Relaxed structures: Y2Ir3Ga

One point defect at a time was put into Y2Ir3Ga: Ga vacancy; Y vacancy; Ga-on-Ir antisite. The perfect cell has 24 atoms. Its lattice was held, and the atoms relaxed.

Y2Ir3Ga (R-3m), relaxed in r2SCAN+D3(BJ)-ATM:
{"group": "R-3m", "cell": {"a": 5.535, "c": 12.013}, "sites": [["Ga", "3a", 0, 0, 0], ["Ir", "9d", 0, 0.5, 0.5], ["Y", "6c", 0, 0, 0.3732]]}

A neutral Ga vacancy in Y2Ir3Ga (R-3m), 24-atom cell, relaxed in r2SCAN:
{"group": "R-3m", "cell": {"a": 11.096, "c": 12.05}, "sites": [["Ga", "9e", 0, 0.5, 0], ["Ir", "18g", 0, 0.2502, 0.5], ["Ir", "18h", 0.0797, 0.1594, 0.17], ["Y", "6c", 0, 0, 0.3758], ["Y", "18h", 0.0049, 0.5024, 0.6279]]}

A neutral Ga vacancy in Y2Ir3Ga (R-3m), 24-atom cell, relaxed in PBEsol:
{"group": "R-3m", "cell": {"a": 10.994, "c": 12.038}, "sites": [["Ga", "9e", 0, 0.5, 0], ["Ir", "18g", 0, 0.2501, 0.5], ["Ir", "18h", 0.0799, 0.1598, 0.1692], ["Y", "6c", 0, 0, 0.3759], ["Y", "18h", 0.0047, 0.5023, 0.6272]]}

A neutral Ga vacancy in Y2Ir3Ga (R-3m), 24-atom cell, relaxed in r2SCAN+D3(BJ)-ATM:
{"group": "R-3m", "cell": {"a": 11.07, "c": 12.013}, "sites": [["Ga", "9e", 0, 0.5, 0], ["Ir", "18g", 0, 0.25, 0.5], ["Ir", "18h", 0.0797, 0.1593, 0.1696], ["Y", "6c", 0, 0, 0.3758], ["Y", "18h", 0.0049, 0.5025, 0.6278]]}

A neutral Y vacancy in Y2Ir3Ga (R-3m), 24-atom cell, relaxed in r2SCAN:
{"group": "R3m", "cell": {"a": 11.096, "c": 12.05}, "sites": [["Ga", "3a", 0, 0, 0.9972], ["Ga", "9b", 0.1673, 0.3347, 0.3334], ["Ir", "9b", 0.082, 0.164, 0.1631], ["Ir", "9b", 0.1614, 0.0807, 0.8284], ["Ir", "18c", 0.0045, 0.2622, 0.5057], ["Y", "3a", 0, 0, 0.5756], ["Y", "9b", 0.0011, 0.5006, 0.3757], ["Y", "9b", 0.1815, 0.3629, 0.9725]]}

A neutral Y vacancy in Y2Ir3Ga (R-3m), 24-atom cell, relaxed in PBEsol:
{"group": "R3m", "cell": {"a": 10.994, "c": 12.038}, "sites": [["Ga", "3a", 0, 0, 0.9969], ["Ga", "9b", 0.0011, 0.5005, 0.0009], ["Ir", "9b", 0.0821, 0.1642, 0.1631], ["Ir", "9b", 0.1622, 0.0811, 0.8286], ["Ir", "18c", 0.0033, 0.2603, 0.5055], ["Y", "3a", 0, 0, 0.5806], ["Y", "9b", 0.0012, 0.5006, 0.3757], ["Y", "9b", 0.1799, 0.3597, 0.9703]]}

A neutral Y vacancy in Y2Ir3Ga (R-3m), 24-atom cell, relaxed in r2SCAN+D3(BJ)-ATM:
{"group": "R3m", "cell": {"a": 11.07, "c": 12.013}, "sites": [["Ga", "3a", 0, 0, 0.9971], ["Ga", "9b", 0.167, 0.334, 0.3335], ["Ir", "9b", 0.0819, 0.1639, 0.1633], ["Ir", "9b", 0.1614, 0.0807, 0.8281], ["Ir", "18c", 0.0043, 0.2617, 0.5057], ["Y", "3a", 0, 0, 0.5761], ["Y", "9b", 0.0012, 0.5006, 0.3758], ["Y", "9b", 0.181, 0.362, 0.9722]]}

A neutral Ga-on-Ir antisite in Y2Ir3Ga (R-3m), 24-atom cell, relaxed in r2SCAN:
{"group": "C2/m", "cell": {"a": 10.275, "b": 11.096, "c": 7.561, "beta": 96.49}, "sites": [["Ga", "2a", 0, 0, 0], ["Ga", "4h", 0, 0.2503, 0.5], ["Ga", "4i", 0.2459, 0.5, 0.0004], ["Ir", "2b", 0, 0.5, 0], ["Ir", "4f", 0.25, 0.25, 0.5], ["Ir", "8j", 0.1205, 0.1248, 0.7541], ["Ir", "8j", 0.1256, 0.3758, 0.7483], ["Y", "4i", 0.1196, 0.5, 0.3731], ["Y", "4i", 0.1276, 0, 0.3854], ["Y", "8j", 0.1282, 0.2535, 0.1282]]}

A neutral Ga-on-Ir antisite in Y2Ir3Ga (R-3m), 24-atom cell, relaxed in PBEsol:
{"group": "C2/m", "cell": {"a": 10.232, "b": 10.994, "c": 7.509, "beta": 96.04}, "sites": [["Ga", "2a", 0, 0, 0], ["Ga", "4h", 0, 0.2506, 0.5], ["Ga", "4i", 0.2464, 0.5, 0.0008], ["Ir", "2b", 0, 0.5, 0], ["Ir", "4f", 0.25, 0.25, 0.5], ["Ir", "8j", 0.1211, 0.125, 0.7537], ["Ir", "8j", 0.1255, 0.3758, 0.7486], ["Y", "4i", 0.1208, 0.5, 0.3743], ["Y", "4i", 0.1275, 0, 0.385], ["Y", "8j", 0.1275, 0.2537, 0.1275]]}

A neutral Ga-on-Ir antisite in Y2Ir3Ga (R-3m), 24-atom cell, relaxed in r2SCAN+D3(BJ)-ATM:
{"group": "C2/m", "cell": {"a": 10.246, "b": 11.07, "c": 7.542, "beta": 96.52}, "sites": [["Ga", "2a", 0, 0, 0], ["Ga", "4h", 0, 0.2504, 0.5], ["Ga", "4i", 0.2462, 0.5, 0.0003], ["Ir", "2b", 0, 0.5, 0], ["Ir", "4f", 0.25, 0.25, 0.5], ["Ir", "8j", 0.1204, 0.1248, 0.7542], ["Ir", "8j", 0.1256, 0.3758, 0.7485], ["Y", "4i", 0.1198, 0.5, 0.3733], ["Y", "4i", 0.1276, 0, 0.3854], ["Y", "8j", 0.1281, 0.2534, 0.1282]]}
